Relaxed crystal structures

Cu2In2SiS6 (Cc), relaxed in r2SCAN+rVV10:
{"group": "Cc", "cell": {"a": 11.844, "b": 6.758, "c": 11.923, "beta": 110.32}, "sites": [["Cu", "4a", 0, 0.1172, 0], ["Cu", "4a", 0.2022, 0.2699, 0.6567], ["In", "4a", 0.0195, 0.3781, 0.3067], ["In", "4a", 0.3417, 0.0725, 1.0001], ["Si", "4a", 0.2686, 0.2438, 0.2413], ["S", "4a", 0.0208, 0.2261, 0.4988], ["S", "4a", 0.19, 0.2665, 0.0539], ["S", "4a", 0.1935, 0.0082, 0.7924], ["S", "4a", 0.218, 0.5037, 0.3094], ["S", "4a", 0.3826, 0.2515, 0.6095], ["S", "4a", 0.4569, 0.2423, 0.3053]]}

Na2In2GeS6 (Cc), relaxed in r2SCAN+rVV10:
{"group": "Cc", "cell": {"a": 12.164, "b": 7.771, "c": 12.294, "beta": 109.05}, "sites": [["Na", "4a", 0, 0.0754, 0], ["Na", "4a", 0.2203, 0.3023, 0.6684], ["In", "4a", 0.0396, 0.4184, 0.3131], ["In", "4a", 0.3543, 0.0649, 0.0073], ["Ge", "4a", 0.2927, 0.2241, 0.2538], ["S", "4a", 0.02, 0.2758, 0.4832], ["S", "4a", 0.2156, 0.0022, 0.8099], ["S", "4a", 0.2173, 0.2526, 0.0655], ["S", "4a", 0.251, 0.4558, 0.3399], ["S", "4a", 0.4169, 0.1965, 0.626], ["S", "4a", 0.4843, 0.2294, 0.3021]]}
